Relaxed crystal structures

Ca(SCN)2 (C2/c), relaxed in HSE06:
{"group": "C2/c", "cell": {"a": 9.932, "b": 6.39, "c": 7.83, "beta": 89.7}, "sites": [["Ca", "4e", 0, 0.0902, 0.25], ["C", "8f", 0.1161, 0.3582, 0.8977], ["N", "8f", 0.0579, 0.2112, 0.9494], ["S", "8f", 0.1992, 0.4429, 0.3236]]}

Mg(SCN)2 (C2/c), relaxed in HSE06:
{"group": "C2/c", "cell": {"a": 14.981, "b": 5.369, "c": 6.578, "beta": 79.51}, "sites": [["Mg", "4e", 0, 0.0828, 0.25], ["C", "8f", 0.0978, 0.388, 0.877], ["N", "8f", 0.0596, 0.1969, 0.9191], ["S", "8f", 0.1487, 0.3504, 0.3283]]}

Sr(SCN)2 (C2/c), relaxed in HSE06:
{"group": "C2/c", "cell": {"a": 10.154, "b": 6.611, "c": 8.222, "beta": 89.3}, "sites": [["Sr", "4e", 0, 0.0968, 0.25], ["C", "8f", 0.118, 0.3563, 0.8953], ["N", "8f", 0.0601, 0.216, 0.9462], ["S", "8f", 0.2001, 0.4524, 0.3222]]}

Ca(SeCN)2 (C2/c), relaxed in HSE06:
{"group": "C2/c", "cell": {"a": 10.401, "b": 6.546, "c": 7.971, "beta": 89.57}, "sites": [["Ca", "4e", 0, 0.0896, 0.25], ["C", "8f", 0.1112, 0.3476, 0.8998], ["N", "8f", 0.0548, 0.2042, 0.9483], ["Se", "8f", 0.1998, 0.4384, 0.3251]]}

Ba(SeCN)2 (C2/c), relaxed in HSE06:
{"group": "C2/c", "cell": {"a": 11.046, "b": 6.978, "c": 8.784, "beta": 91.83}, "sites": [["Ba", "4e", 0, 0.1042, 0.25], ["C", "8f", 0.1159, 0.3442, 0.6044], ["N", "8f", 0.06, 0.213, 0.5585], ["Se", "8f", 0.2022, 0.4573, 0.1759]]}
